Relaxed structures: Fm-3m K2SiF6(111) on P-3m1 MgCl2(0001)

3 cells of K2SiF6(111) on 7 of MgCl2(0001), with [1-21] along [5-4-10]; the film is strained by −1.2% and −1.2% in the plane and +1.1% along its normal. The learned potential PET-MAD placed the film on the substrate, for up to three pairs of terminations. DFT then relaxed up to 6 Å on each side of the interface, with the rest of the substrate held and the rest of the film rigid, and the same atoms of each slab alone.

The interface (56 Cl, 72 F, 24 K, 28 Mg and 12 Si atoms), relaxed in r2SCAN+rVV10:
192
Lattice="-1.8074 9.3914 0 -7.2295 -6.261 0 0 0 53.76" pbc="T T F"
Cl -7.233 -2.091 7.178
Cl -3.618 -2.091 7.178
Cl -5.426 1.04 7.178
Cl -1.811 1.04 7.178
Cl -7.233 4.17 7.178
Cl -3.618 4.17 7.178
Cl -1.811 7.301 7.178
Mg -5.429 -3.135 8.556
Mg -7.236 -0.005 8.556
Mg -3.621 -0.005 8.556
Mg -0.006 -0.005 8.556
Mg -5.429 3.126 8.556
Mg -1.814 3.126 8.556
Mg -3.621 6.256 8.556
Cl -7.234 -4.179 9.921
Cl -5.427 -1.048 9.921
Cl -1.812 -1.048 9.921
Cl -7.234 2.082 9.921
Cl -3.62 2.082 9.921
Cl -5.427 5.213 9.921
Cl -1.812 5.213 9.921
Cl -7.229 -2.087 13.014
Cl -3.615 -2.087 13.014
Cl -5.422 1.043 13.014
Cl -1.807 1.044 13.014
Cl -7.229 4.174 13.014
Cl -3.615 4.174 13.014
Cl -1.807 7.304 13.014
Mg -5.422 -3.131 14.38
Mg -7.229 0 14.38
Mg -3.615 0 14.38
Mg 0 0 14.38
Mg -5.422 3.13 14.38
Mg -1.807 3.131 14.38
Mg -3.615 6.261 14.38
Cl -7.229 -4.174 15.746
Cl -5.422 -1.043 15.746
Cl -1.807 -1.044 15.746
Cl -7.229 2.087 15.746
Cl -3.615 2.087 15.746
Cl -5.422 5.217 15.746
Cl -1.807 5.217 15.746
Cl -7.229 -2.087 18.858
Cl -3.615 -2.087 18.858
Cl -5.422 1.043 18.858
Cl -1.807 1.044 18.858
Cl -7.229 4.174 18.858
Cl -3.615 4.174 18.858
Cl -1.807 7.304 18.858
Mg -5.422 -3.131 20.224
Mg -7.229 0 20.224
Mg -3.615 0 20.224
Mg 0 0 20.224
Mg -5.422 3.13 20.224
Mg -1.807 3.131 20.224
Mg -3.615 6.261 20.224
Cl -7.229 -4.174 21.591
Cl -5.422 -1.043 21.591
Cl -1.807 -1.044 21.591
Cl -7.229 2.087 21.591
Cl -3.615 2.087 21.591
Cl -5.422 5.217 21.591
Cl -1.807 5.217 21.591
Cl -7.222 -2.073 24.68
Cl -3.607 -2.076 24.692
Cl -5.422 1.049 24.687
Cl -1.809 1.06 24.684
Cl -7.225 4.185 24.668
Cl -3.61 4.18 24.678
Cl -1.811 7.316 24.676
Mg -7.22 -6.245 26.039
Mg -5.419 -3.131 26.047
Mg -5.426 3.142 26.044
Mg -7.243 0.016 26.057
Mg -3.609 0.015 26.054
Mg -1.797 3.151 26.06
Mg -3.607 6.258 26.06
Cl -7.224 -4.161 27.423
Cl -5.418 -1.034 27.417
Cl -1.8 -1.03 27.421
Cl -7.236 2.099 27.426
Cl -3.617 2.102 27.424
Cl -5.415 5.219 27.427
Cl -1.804 5.229 27.427
K -4.193 3.402 30.414
K -2.353 8.613 30.428
K -5.997 -1.848 30.466
F -3.321 -1.114 30.521
F -7.943 0.113 30.521
F -4.892 0.716 30.512
F -2.519 1.162 30.51
F -1.516 4.097 30.536
F -3.085 5.934 30.516
F -6.704 -4.502 30.584
F -6.924 3.074 30.561
F -6.146 5.356 30.581
Si -3.577 0.259 31.466
Si -7.191 4.431 31.53
Si -1.776 5.474 31.478
F -5.646 -3.612 32.535
F -7.707 -1.24 32.484
F -4.623 -0.635 32.473
F -2.275 -0.194 32.468
F -3.833 1.619 32.46
F -8.23 3.518 32.519
F -5.883 3.975 32.516
F -2.827 4.583 32.477
F -2.029 6.836 32.467
K -6.585 1.294 32.706
K -1.18 2.343 32.711
K -4.779 6.529 32.709
K -3.578 0.258 34.971
K -7.193 4.432 34.971
K -1.771 5.475 34.971
F -7.299 -3.086 35.158
F -4.245 -2.336 35.16
F -6.42 -0.063 35.158
F -0.998 0.98 35.158
F -7.86 1.838 35.16
F -5.492 2.132 35.158
F -2.438 2.882 35.16
F -4.612 5.154 35.158
F -3.684 7.349 35.158
Si -6.591 1.302 36.145
Si -1.169 2.345 36.145
Si -4.783 6.519 36.145
F -7.131 -4.453 37.13
F -3.147 -1.507 37.131
F -7.689 0.47 37.131
F -5.323 0.764 37.13
F -2.267 1.514 37.131
F -6.762 2.667 37.131
F -1.34 3.711 37.131
F -5.882 5.688 37.131
F -3.516 5.982 37.13
K -5.988 -1.829 37.319
K -4.181 3.388 37.319
K -2.373 8.606 37.319
K -6.591 1.301 39.586
K -1.168 2.345 39.586
K -4.783 6.519 39.586
F -5.817 -3.194 39.772
F -7.257 -1.292 39.775
F -4.889 -0.999 39.772
F -1.835 -0.249 39.775
F -4.01 2.024 39.772
F -8.504 3.175 39.772
F -5.45 3.925 39.775
F -3.082 4.219 39.772
F -2.203 7.241 39.772
Si -5.988 -1.829 40.759
Si -4.181 3.389 40.759
Si -2.373 8.606 40.759
F -7.087 -2.66 41.745
F -4.721 -2.366 41.744
F -6.16 -0.463 41.745
F -0.737 0.58 41.745
F -8.335 1.808 41.744
F -5.279 2.557 41.745
F -2.913 2.851 41.744
F -4.352 4.754 41.745
F -3.472 7.775 41.745
K -3.579 0.258 41.933
K -7.193 4.432 41.933
K -1.771 5.475 41.933
K -5.985 -1.829 44.206
K -4.177 3.389 44.206
K -2.37 8.606 44.206
F -6.684 -4.495 44.455
F -3.327 -1.097 44.454
F -7.948 0.11 44.453
F -4.877 0.722 44.455
F -2.526 1.154 44.453
F -6.941 3.077 44.454
F -1.519 4.12 44.454
F -6.14 5.328 44.453
F -3.069 5.94 44.455
Si -3.576 0.26 45.447
Si -7.191 4.434 45.447
Si -1.769 5.478 45.447
F -5.634 -3.588 46.405
F -7.687 -1.248 46.404
F -4.632 -0.641 46.408
F -2.265 -0.205 46.404
F -3.827 1.629 46.405
F -8.247 3.533 46.408
F -5.879 3.969 46.404
F -2.825 4.576 46.408
F -2.019 6.847 46.405
K -6.586 1.302 46.55
K -1.164 2.346 46.55
K -4.779 6.52 46.55

The strained slab of Fm-3m K2SiF6(111) alone (72 F, 24 K and 12 Si atoms), relaxed in r2SCAN+rVV10:
108
Lattice="-1.8074 9.3914 0 -7.2295 -6.261 0 0 0 30.24" pbc="T T F"
K -5.99 -1.827 7.048
K -4.183 3.39 7.048
K -2.375 8.608 7.048
F -6.703 -4.5 7.184
F -3.32 -1.108 7.184
F -7.949 0.126 7.183
F -4.896 0.718 7.184
F -2.527 1.169 7.182
F -6.935 3.067 7.184
F -1.513 4.11 7.183
F -6.142 5.343 7.183
F -3.088 5.935 7.184
Si -3.58 0.26 8.139
Si -7.195 4.434 8.139
Si -1.773 5.478 8.139
F -5.645 -3.6 9.136
F -7.698 -1.238 9.135
F -4.625 -0.641 9.136
F -2.276 -0.194 9.135
F -3.838 1.617 9.135
F -8.241 3.533 9.136
F -5.891 3.98 9.136
F -2.818 4.576 9.137
F -2.03 6.834 9.135
K -6.592 1.304 9.368
K -1.17 2.347 9.367
K -4.785 6.521 9.367
K -3.576 0.263 11.64
K -7.191 4.437 11.64
K -1.769 5.48 11.64
F -7.297 -3.081 11.826
F -4.243 -2.331 11.829
F -6.417 -0.058 11.826
F -0.995 0.985 11.826
F -7.858 1.843 11.829
F -5.489 2.136 11.826
F -2.436 2.887 11.829
F -4.61 5.159 11.826
F -3.682 7.354 11.826
Si -6.588 1.307 12.813
Si -1.166 2.35 12.813
Si -4.781 6.524 12.813
F -7.128 -4.448 13.798
F -3.145 -1.502 13.799
F -7.687 0.475 13.799
F -5.321 0.769 13.798
F -2.265 1.519 13.799
F -6.76 2.672 13.799
F -1.338 3.716 13.799
F -5.88 5.693 13.799
F -3.514 5.987 13.798
K -5.986 -1.824 13.987
K -4.179 3.393 13.987
K -2.371 8.611 13.987
K -6.588 1.306 16.254
K -1.166 2.35 16.254
K -4.781 6.524 16.254
F -5.815 -3.189 16.44
F -7.255 -1.287 16.443
F -4.887 -0.994 16.44
F -1.833 -0.244 16.443
F -4.008 2.029 16.44
F -8.502 3.18 16.44
F -5.448 3.93 16.443
F -3.08 4.223 16.44
F -2.2 7.246 16.44
Si -5.986 -1.824 17.427
Si -4.179 3.394 17.427
Si -2.371 8.611 17.427
F -7.084 -2.655 18.413
F -4.718 -2.361 18.413
F -6.157 -0.458 18.413
F -0.735 0.585 18.413
F -8.333 1.813 18.413
F -5.277 2.562 18.413
F -2.911 2.856 18.413
F -4.35 4.759 18.413
F -3.47 7.78 18.413
K -3.576 0.263 18.601
K -7.191 4.437 18.601
K -1.769 5.48 18.601
K -5.982 -1.824 20.875
K -4.175 3.394 20.875
K -2.368 8.611 20.875
F -6.682 -4.49 21.123
F -3.324 -1.092 21.122
F -7.945 0.115 21.121
F -4.874 0.727 21.123
F -2.523 1.159 21.121
F -6.939 3.082 21.122
F -1.517 4.125 21.122
F -6.138 5.333 21.121
F -3.067 5.944 21.123
Si -3.574 0.265 22.115
Si -7.188 4.439 22.115
Si -1.766 5.483 22.115
F -5.632 -3.583 23.073
F -7.684 -1.243 23.073
F -4.63 -0.636 23.076
F -2.262 -0.2 23.073
F -3.824 1.634 23.073
F -8.245 3.538 23.076
F -5.877 3.974 23.073
F -2.823 4.581 23.076
F -2.017 6.852 23.073
K -6.584 1.307 23.218
K -1.162 2.351 23.218
K -4.776 6.525 23.218
